Relaxed crystal structures

LuZnGe (P63/mmc), relaxed in r2SCAN:
{"group": "P6_3/mmc", "cell": {"a": 4.15, "c": 15.267}, "sites": [["Lu", "2a", 0, 0, 0], ["Lu", "2b", 0, 0, 0.25], ["Zn", "4f", "1/3", "2/3", 0.1508], ["Ge", "4f", "1/3", "2/3", 0.6127]]}

LuHgSn (P-62m), relaxed in r2SCAN:
{"group": "P-62m", "cell": {"a": 7.774, "c": 4.227}, "sites": [["Lu", "3g", 0.6061, 0, 0.5], ["Hg", "3f", 0.2673, 0, 0], ["Sn", "2c", "1/3", "2/3", 0], ["Sn", "1b", 0, 0, 0.5]]}

LuAgSn (P-62m), relaxed in r2SCAN:
{"group": "P-62m", "cell": {"a": 7.272, "c": 4.424}, "sites": [["Lu", "3g", 0.5691, 0, 0.5], ["Ag", "3f", 0.2466, 0, 0], ["Sn", "2c", "1/3", "2/3", 0], ["Sn", "1b", 0, 0, 0.5]]}

YZnSi (P63/mmc), relaxed in r2SCAN:
{"group": "P6_3/mmc", "cell": {"a": 4.098, "c": 16.123}, "sites": [["Y", "2a", 0, 0, 0], ["Y", "2b", 0, 0, 0.25], ["Zn", "4f", "1/3", "2/3", 0.1333], ["Si", "4f", "1/3", "2/3", 0.6201]]}

YZnSi (I41md), relaxed in r2SCAN:
{"group": "I4_1md", "cell": {"a": 4.069, "c": 14.21}, "sites": [["Y", "4a", 0, 0, 0], ["Zn", "4a", 0, 0, 0.5827], ["Si", "4a", 0, 0, 0.417]]}

LuZnSi (I41md), relaxed in r2SCAN:
{"group": "I4_1md", "cell": {"a": 3.973, "c": 14.081}, "sites": [["Lu", "4a", 0, 0, 0], ["Zn", "4a", 0, 0, 0.5826], ["Si", "4a", 0, 0, 0.4178]]}

ScZnSi (Pnma), relaxed in r2SCAN:
{"group": "Pnma", "cell": {"a": 6.544, "b": 3.973, "c": 7.611}, "sites": [["Sc", "4c", 0.0122, 0.25, 0.6892], ["Zn", "4c", 0.1693, 0.25, 0.0781], ["Si", "4c", 0.7736, 0.25, 0.1021]]}

CeZnSi (P63/mmc), relaxed in r2SCAN:
{"group": "P6_3/mmc", "cell": {"a": 4.17, "c": 8.58}, "sites": [["Ce", "2a", 0, 0, 0], ["Zn", "2c", "1/3", "2/3", 0.25], ["Si", "2d", "1/3", "2/3", 0.75]]}

GdZnSi (I41md), relaxed in r2SCAN:
{"group": "I4_1md", "cell": {"a": 4.1, "c": 14.294}, "sites": [["Gd", "4a", 0, 0, 0], ["Zn", "4a", 0, 0, 0.5829], ["Si", "4a", 0, 0, 0.417]]}

YZnSi (I-4m2), relaxed in r2SCAN:
{"group": "I-4m2", "cell": {"a": 4.07, "c": 14.188}, "sites": [["Y", "2a", 0, 0, 0], ["Y", "2c", 0, 0.5, 0.25], ["Si", "4e", 0, 0, 0.4175], ["Zn", "4f", 0, 0.5, 0.6663]]}
